Relaxed structures from a DFT study of the etch step (*Si)2(*SiF)Si• + PF5(g) → (*Si)2(*SiF)SiF + PF4(g) (the dangling bond taking F from PF5) on Si(100)-(2×1), with one F on each dimer atom

They can include metastable forms and reference structures, such as a clean host or a free molecule. Learned potentials proposed many of the starting structures, and made any amorphous part.

A slab (12 F, 16 H, 1 P and 56 Si atoms, net moment 1 μB), relaxed in r2SCAN+rVV10 with the first 32 atoms held:
85
Lattice="10.8715 0 0 0 10.8715 0 0 0 27.5" pbc="T T F"
H 0.806 0.806 6.004
H 6.24 0.804 6
H 1.912 1.912 6.004
H 7.35 1.914 6
H 3.523 3.523 6.004
H 8.957 3.522 6
H 4.63 4.63 6.004
H 10.068 4.632 6
H 0.804 6.24 6
H 6.241 6.241 6.004
H 1.914 7.35 6
H 7.348 7.348 6.004
H 3.522 8.957 6
H 8.959 8.959 6.004
H 4.632 10.068 6
H 10.066 10.066 6.004
Si 0 0 6.927
Si 5.436 0 6.927
Si 2.718 2.718 6.927
Si 8.154 2.718 6.927
Si 0 5.436 6.927
Si 5.436 5.436 6.927
Si 2.718 8.154 6.927
Si 8.154 8.154 6.927
Si 4.077 1.359 8.286
Si 9.513 1.359 8.286
Si 1.359 4.077 8.286
Si 6.795 4.077 8.286
Si 4.077 6.795 8.286
Si 9.513 6.795 8.286
Si 1.359 9.513 8.286
Si 6.795 9.513 8.286
Si 8.132 0.022 9.644
Si 5.451 2.704 9.645
Si 10.853 2.736 9.642
Si 8.178 5.415 9.64
Si 2.698 5.456 9.645
Si 0.018 8.136 9.644
Si 5.417 8.172 9.642
Si 2.739 10.847 9.64
Si 1.358 1.351 10.924
Si 4.074 4.081 10.939
Si 6.801 6.795 10.924
Si 9.511 9.515 10.933
Si 6.792 1.364 11.068
Si 9.517 4.079 11.07
Si 1.356 6.795 11.07
Si 4.075 9.508 11.068
Si 10.87 0.002 12.26
Si 2.709 2.715 12.253
Si 5.439 5.446 12.257
Si 8.151 8.155 12.257
Si 5.429 0.003 12.454
Si 8.153 2.727 12.459
Si 0 5.44 12.469
Si 2.712 8.152 12.464
Si 9.566 1.313 13.726
Si 4.013 1.413 13.721
Si 1.417 4.021 13.726
Si 6.742 4.143 13.727
Si 4.129 6.74 13.729
Si 9.451 6.855 13.734
Si 6.842 9.462 13.719
Si 1.299 9.568 13.733
Si 2.212 0.503 14.93
Si 0.504 2.217 14.929
Si 4.936 3.217 14.916
Si 3.251 4.904 14.874
Si 7.638 5.953 14.936
Si 5.928 7.664 14.93
Si 10.35 8.673 14.925
Si 8.642 10.382 14.92
F 2.599 0.12 16.438
F 0.135 2.604 16.445
F 5.337 2.809 16.412
F 5.548 8.055 16.437
F 8.257 10.763 16.428
F 10.851 5.49 16.469
F 8 5.582 16.453
F 10.7 8.316 16.454
F 1.815 6.363 17.318
P 0.563 5.574 17.908
F 1.499 4.451 18.394
F 10.177 4.806 18.457
F 0.271 6.756 18.847

A slab (12 F, 16 H, 1 P and 56 Si atoms, net moment 1 μB), relaxed in r2SCAN+rVV10 with the first 32 atoms held:
85
Lattice="10.8715 0 0 0 10.8715 0 0 0 27.5" pbc="T T F"
H 0.806 0.806 6.004
H 6.24 0.804 6
H 1.912 1.912 6.004
H 7.35 1.914 6
H 3.523 3.523 6.004
H 8.957 3.522 6
H 4.63 4.63 6.004
H 10.068 4.632 6
H 0.804 6.24 6
H 6.241 6.241 6.004
H 1.914 7.35 6
H 7.348 7.348 6.004
H 3.522 8.957 6
H 8.959 8.959 6.004
H 4.632 10.068 6
H 10.066 10.066 6.004
Si 0 0 6.927
Si 5.436 0 6.927
Si 2.718 2.718 6.927
Si 8.154 2.718 6.927
Si 0 5.436 6.927
Si 5.436 5.436 6.927
Si 2.718 8.154 6.927
Si 8.154 8.154 6.927
Si 4.077 1.359 8.286
Si 9.513 1.359 8.286
Si 1.359 4.077 8.286
Si 6.795 4.077 8.286
Si 4.077 6.795 8.286
Si 9.513 6.795 8.286
Si 1.359 9.513 8.286
Si 6.795 9.513 8.286
Si 8.132 0.02 9.644
Si 5.45 2.703 9.645
Si 10.852 2.738 9.642
Si 8.178 5.416 9.64
Si 2.698 5.455 9.645
Si 0.019 8.134 9.644
Si 5.418 8.172 9.643
Si 2.739 10.848 9.639
Si 1.359 1.353 10.922
Si 4.072 4.079 10.94
Si 6.803 6.796 10.926
Si 9.509 9.51 10.932
Si 6.791 1.362 11.067
Si 9.519 4.084 11.07
Si 1.356 6.793 11.072
Si 4.074 9.508 11.067
Si 10.87 0 12.25
Si 2.705 2.715 12.259
Si 5.44 5.444 12.255
Si 8.155 8.151 12.264
Si 8.152 2.73 12.45
Si 5.426 0.002 12.455
Si 0.002 5.442 12.476
Si 2.713 8.152 12.464
Si 9.566 1.315 13.707
Si 4.012 1.412 13.724
Si 1.414 4.019 13.738
Si 6.746 4.144 13.723
Si 4.135 6.74 13.728
Si 9.46 6.857 13.749
Si 6.838 9.459 13.72
Si 1.299 9.573 13.728
Si 2.207 0.506 14.932
Si 0.49 2.214 14.932
Si 4.943 3.216 14.915
Si 3.254 4.904 14.874
Si 7.649 5.945 14.941
Si 5.934 7.656 14.936
Si 10.344 8.696 14.922
Si 8.635 10.396 14.906
F 2.591 0.115 16.438
F 0.072 2.562 16.44
F 5.347 2.812 16.412
F 5.538 8.042 16.441
F 8.255 10.784 16.414
F 0.38 5.608 16.463
F 8.022 5.551 16.45
F 10.689 8.402 16.466
F 1.902 6.908 17.4
P 0.851 5.927 17.965
F 1.287 4.463 18.139
F 10.277 6.32 18.309
F 1.307 6.275 19.432

A slab (12 F, 16 H, 1 P and 56 Si atoms, net moment 1 μB), relaxed in r2SCAN+rVV10 with the first 32 atoms held:
85
Lattice="10.8715 0 0 0 10.8715 0 0 0 27.5" pbc="T T F"
H 0.806 0.806 6.004
H 6.24 0.804 6
H 1.912 1.912 6.004
H 7.35 1.914 6
H 3.523 3.523 6.004
H 8.957 3.522 6
H 4.63 4.63 6.004
H 10.068 4.632 6
H 0.804 6.24 6
H 6.241 6.241 6.004
H 1.914 7.35 6
H 7.348 7.348 6.004
H 3.522 8.957 6
H 8.959 8.959 6.004
H 4.632 10.068 6
H 10.066 10.066 6.004
Si 0 0 6.927
Si 5.436 0 6.927
Si 2.718 2.718 6.927
Si 8.154 2.718 6.927
Si 0 5.436 6.927
Si 5.436 5.436 6.927
Si 2.718 8.154 6.927
Si 8.154 8.154 6.927
Si 4.077 1.359 8.286
Si 9.513 1.359 8.286
Si 1.359 4.077 8.286
Si 6.795 4.077 8.286
Si 4.077 6.795 8.286
Si 9.513 6.795 8.286
Si 1.359 9.513 8.286
Si 6.795 9.513 8.286
Si 8.133 0.02 9.643
Si 5.451 2.703 9.645
Si 10.851 2.739 9.643
Si 8.178 5.415 9.643
Si 2.697 5.454 9.644
Si 0.018 8.132 9.642
Si 5.42 8.172 9.642
Si 2.739 10.85 9.64
Si 1.359 1.357 10.923
Si 4.071 4.079 10.94
Si 6.803 6.796 10.929
Si 9.509 9.509 10.929
Si 6.796 1.366 11.065
Si 9.517 4.08 11.075
Si 1.351 6.787 11.069
Si 4.079 9.511 11.066
Si 10.868 0.002 12.245
Si 2.705 2.72 12.262
Si 5.439 5.442 12.256
Si 8.159 8.15 12.266
Si 2.712 8.147 12.447
Si 5.437 0.008 12.45
Si 8.151 2.727 12.462
Si 10.868 5.436 12.482
Si 9.568 1.306 13.718
Si 4.023 1.418 13.718
Si 6.739 4.146 13.734
Si 4.124 6.741 13.719
Si 6.849 9.469 13.718
Si 1.301 9.564 13.704
Si 1.41 4.019 13.751
Si 9.455 6.852 13.756
Si 2.228 0.482 14.907
Si 0.517 2.181 14.921
Si 4.93 3.225 14.925
Si 3.239 4.921 14.893
Si 7.621 5.966 14.939
Si 5.917 7.675 14.916
Si 10.372 8.675 14.925
Si 8.654 10.377 14.923
F 2.606 0.091 16.416
F 5.333 2.815 16.421
F 5.526 8.06 16.424
F 10.786 8.343 16.438
F 8.268 10.768 16.429
F 0.157 2.467 16.461
F 7.922 5.618 16.476
F 10.729 5.315 16.6
F 1.4 4.553 17.974
F 9.606 4.079 18.062
P 10.812 5.021 18.176
F 10.543 6.504 18.47
F 0.06 4.705 19.717

A slab (12 F, 16 H, 1 P and 56 Si atoms, net moment 1 μB), relaxed in r2SCAN+rVV10 with the first 32 atoms held:
85
Lattice="10.8715 0 0 0 10.8715 0 0 0 27.5" pbc="T T F"
H 0.806 0.806 6.004
H 6.24 0.804 6
H 1.912 1.912 6.004
H 7.35 1.914 6
H 3.523 3.523 6.004
H 8.957 3.522 6
H 4.63 4.63 6.004
H 10.068 4.632 6
H 0.804 6.24 6
H 6.241 6.241 6.004
H 1.914 7.35 6
H 7.348 7.348 6.004
H 3.522 8.957 6
H 8.959 8.959 6.004
H 4.632 10.068 6
H 10.066 10.066 6.004
Si 0 0 6.927
Si 5.436 0 6.927
Si 2.718 2.718 6.927
Si 8.154 2.718 6.927
Si 0 5.436 6.927
Si 5.436 5.436 6.927
Si 2.718 8.154 6.927
Si 8.154 8.154 6.927
Si 4.077 1.359 8.286
Si 9.513 1.359 8.286
Si 1.359 4.077 8.286
Si 6.795 4.077 8.286
Si 4.077 6.795 8.286
Si 9.513 6.795 8.286
Si 1.359 9.513 8.286
Si 6.795 9.513 8.286
Si 8.129 0.022 9.642
Si 5.45 2.702 9.646
Si 10.855 2.736 9.642
Si 8.179 5.414 9.641
Si 2.699 5.452 9.645
Si 0.019 8.132 9.642
Si 5.417 8.176 9.641
Si 2.74 10.85 9.641
Si 1.361 1.355 10.928
Si 4.07 4.075 10.944
Si 6.801 6.799 10.92
Si 9.508 9.511 10.924
Si 6.788 1.361 11.07
Si 9.519 4.076 11.07
Si 1.359 6.792 11.069
Si 4.079 9.515 11.071
Si 10.865 0 12.244
Si 5.439 5.448 12.247
Si 2.711 2.709 12.275
Si 8.153 8.155 12.255
Si 5.428 0.008 12.471
Si 8.153 2.721 12.453
Si 0.006 5.433 12.47
Si 2.715 8.155 12.456
Si 9.567 1.304 13.714
Si 6.743 4.147 13.71
Si 4.136 6.748 13.721
Si 9.457 6.853 13.726
Si 6.85 9.462 13.725
Si 1.296 9.572 13.711
Si 4.011 1.413 13.759
Si 1.416 4.017 13.751
Si 2.193 0.49 14.944
Si 0.483 2.211 14.946
Si 4.946 3.239 14.922
Si 3.248 4.929 14.888
Si 7.649 5.945 14.926
Si 5.939 7.658 14.928
Si 10.369 8.661 14.921
Si 8.657 10.373 14.924
F 2.553 0.014 16.434
F 0.017 2.589 16.433
F 5.42 2.865 16.412
F 8.034 5.551 16.433
F 5.548 8.041 16.436
F 10.766 8.274 16.427
F 8.271 10.764 16.43
F 2.737 2.728 17.174
F 3.998 1.453 18.474
F 3.769 4.122 18.538
P 3.163 2.716 18.724
F 1.681 2.578 19.111
F 3.585 2.722 20.241

A slab (12 F, 16 H, 1 P and 56 Si atoms, net moment 1 μB), relaxed in r2SCAN+rVV10 with the first 32 atoms held:
85
Lattice="10.8715 0 0 0 10.8715 0 0 0 27.5" pbc="T T F"
H 0.806 0.806 6.004
H 6.24 0.804 6
H 1.912 1.912 6.004
H 7.35 1.914 6
H 3.523 3.523 6.004
H 8.957 3.522 6
H 4.63 4.63 6.004
H 10.068 4.632 6
H 0.804 6.24 6
H 6.241 6.241 6.004
H 1.914 7.35 6
H 7.348 7.348 6.004
H 3.522 8.957 6
H 8.959 8.959 6.004
H 4.632 10.068 6
H 10.066 10.066 6.004
Si 0 0 6.927
Si 5.436 0 6.927
Si 2.718 2.718 6.927
Si 8.154 2.718 6.927
Si 0 5.436 6.927
Si 5.436 5.436 6.927
Si 2.718 8.154 6.927
Si 8.154 8.154 6.927
Si 4.077 1.359 8.286
Si 9.513 1.359 8.286
Si 1.359 4.077 8.286
Si 6.795 4.077 8.286
Si 4.077 6.795 8.286
Si 9.513 6.795 8.286
Si 1.359 9.513 8.286
Si 6.795 9.513 8.286
Si 8.133 0.021 9.644
Si 5.452 2.702 9.644
Si 10.852 2.737 9.643
Si 8.178 5.415 9.641
Si 2.698 5.455 9.645
Si 0.018 8.135 9.644
Si 5.417 8.172 9.642
Si 2.739 10.848 9.64
Si 1.356 1.351 10.924
Si 4.075 4.08 10.938
Si 6.801 6.796 10.925
Si 9.511 9.514 10.933
Si 6.794 1.364 11.068
Si 9.517 4.079 11.071
Si 1.355 6.794 11.07
Si 4.075 9.509 11.069
Si 10.869 0.002 12.26
Si 2.709 2.714 12.252
Si 5.441 5.444 12.256
Si 8.152 8.155 12.258
Si 5.431 0.003 12.454
Si 8.152 2.726 12.461
Si -0.001 5.44 12.469
Si 2.712 8.152 12.463
Si 9.566 1.313 13.727
Si 4.013 1.413 13.719
Si 1.417 4.02 13.727
Si 6.741 4.143 13.73
Si 4.13 6.74 13.726
Si 9.45 6.853 13.736
Si 6.843 9.463 13.72
Si 1.299 9.567 13.733
Si 2.215 0.501 14.93
Si 0.506 2.215 14.93
Si 4.932 3.218 14.916
Si 3.246 4.909 14.875
Si 7.635 5.954 14.937
Si 5.927 7.664 14.928
Si 10.351 8.671 14.927
Si 8.644 10.382 14.922
F 2.602 0.118 16.437
F 0.14 2.597 16.448
F 5.327 2.807 16.413
F 5.542 8.051 16.435
F 8.259 10.766 16.43
F 10.845 5.468 16.463
F 7.988 5.585 16.457
F 10.705 8.309 16.453
F 1.797 6.308 17.363
P 0.51 5.555 17.921
F 10.089 4.821 18.434
F 1.403 4.421 18.456
F 0.213 6.755 18.836

A molecule (4 F and 1 P atoms, net moment 1 μB), relaxed in r2SCAN+rVV10:
5
pbc="F F F"
P -0.146 0.226 -0.12
F 0.885 -0.711 -0.795
F -1.428 -0.592 -0.634
F -0.231 -0.301 1.333
F 0.92 1.378 0.216
